Relaxed structures from a DFT study of the reaction AlH(CH3)2* → Al(CH3)2* + H* on Al-terminated θ-CuAl2(001) precovered with 6.8 CH3 per nm²

They can include metastable forms and reference structures, such as a clean host or a free molecule. Learned potentials proposed many of the starting structures, and made any amorphous part.

A slab (Al64C10Cu24H30), relaxed in rev-vdW-DF2 with the first 48 atoms held:
128
Lattice="12.0884 0 0 0 12.0884 0 0 0 25" pbc="T T F"
Al 3.979 0.957 6
Al 10.023 0.957 6
Al 0.957 2.065 6
Al 7.001 2.065 6
Al 5.088 3.979 6
Al 11.132 3.979 6
Al 2.065 5.088 6
Al 8.11 5.088 6
Al 3.979 7.001 6
Al 10.023 7.001 6
Al 0.957 8.11 6
Al 7.001 8.11 6
Al 5.088 10.023 6
Al 11.132 10.023 6
Al 2.065 11.132 6
Al 8.11 11.132 6
Cu 0 0 7.218
Cu 6.044 0 7.218
Cu 3.022 3.022 7.218
Cu 9.066 3.022 7.218
Cu 0 6.044 7.218
Cu 6.044 6.044 7.218
Cu 3.022 9.066 7.218
Cu 9.066 9.066 7.218
Al 2.065 0.957 8.435
Al 8.11 0.957 8.435
Al 5.088 2.065 8.435
Al 11.132 2.065 8.435
Al 0.957 3.979 8.435
Al 7.001 3.979 8.435
Al 3.979 5.088 8.435
Al 10.023 5.088 8.435
Al 2.065 7.001 8.435
Al 8.11 7.001 8.435
Al 5.088 8.11 8.435
Al 11.132 8.11 8.435
Al 0.957 10.023 8.435
Al 7.001 10.023 8.435
Al 3.979 11.132 8.435
Al 10.023 11.132 8.435
Cu 0 0 9.653
Cu 6.044 0 9.653
Cu 3.022 3.022 9.653
Cu 9.066 3.022 9.653
Cu 0 6.044 9.653
Cu 6.044 6.044 9.653
Cu 3.022 9.066 9.653
Cu 9.066 9.066 9.653
Al 11.169 3.903 10.728
Al 0.92 8.185 10.728
Al 3.961 0.952 10.756
Al 6.921 2.122 10.837
Al 2.123 5.096 10.82
Al 8.047 5.062 10.849
Al 4.041 7.026 10.849
Al 9.965 6.992 10.82
Al 5.167 9.966 10.836
Al 8.128 11.136 10.756
Al 10.076 0.977 10.855
Al 0.993 1.995 10.887
Al 11.096 10.093 10.887
Al 2.012 11.111 10.855
Al 5.047 4.016 11.015
Al 7.042 8.072 11.015
Cu 6.044 0 12.057
Cu 9.037 3.009 12.096
Cu 0 6.044 12.062
Cu 3.051 9.079 12.096
Cu 2.996 2.995 12.158
Cu 9.092 9.093 12.158
Cu 0 0 12.255
Cu 6.044 6.044 12.272
Al 8.289 0.802 12.912
Al 3.799 11.285 12.912
Al 0.701 3.818 12.974
Al 10.016 5.159 12.962
Al 2.072 6.928 12.962
Al 11.388 8.27 12.974
Al 4.753 1.71 13.39
Al 7.334 10.378 13.389
Al 7.48 4.392 13.536
Al 3.913 4.923 13.518
Al 8.175 7.165 13.518
Al 4.609 7.695 13.536
Al 1.853 1.16 13.601
Al 10.872 1.945 13.588
Al 1.216 10.143 13.588
Al 10.235 10.928 13.601
H 6.439 1.337 15.297
C 5.385 1.648 15.276
C 6.703 10.438 15.275
H 5.648 10.748 15.297
C 10.393 2.024 15.53
C 7.474 4.153 15.51
C 3.665 4.642 15.485
C 8.424 7.443 15.484
C 4.614 7.933 15.51
C 1.695 10.062 15.53
C 1.723 1.409 15.584
C 10.364 10.678 15.584
H 3.45 3.598 15.74
H 8.637 8.488 15.741
H 4.807 0.856 15.778
H 9.455 1.505 15.777
H 7.585 3.104 15.809
H 10.264 3.089 15.784
H 2.787 5.244 15.776
H 9.303 6.843 15.774
H 1.829 8.997 15.781
H 4.502 8.981 15.809
H 2.63 10.586 15.779
H 7.28 11.23 15.778
H 1.372 2.412 15.868
H 5.278 2.571 15.853
H 8.335 4.708 15.909
H 3.755 7.376 15.909
H 6.81 9.514 15.851
H 10.71 9.673 15.868
H 1.036 0.669 16.017
H 2.709 1.25 16.046
H 6.566 4.558 15.976
H 5.524 7.529 15.976
H 9.379 10.841 16.045
H 11.054 11.415 16.018
H 4.512 4.989 16.095
H 7.577 7.095 16.094
H 11.185 1.62 16.174
H 0.9 10.46 16.174
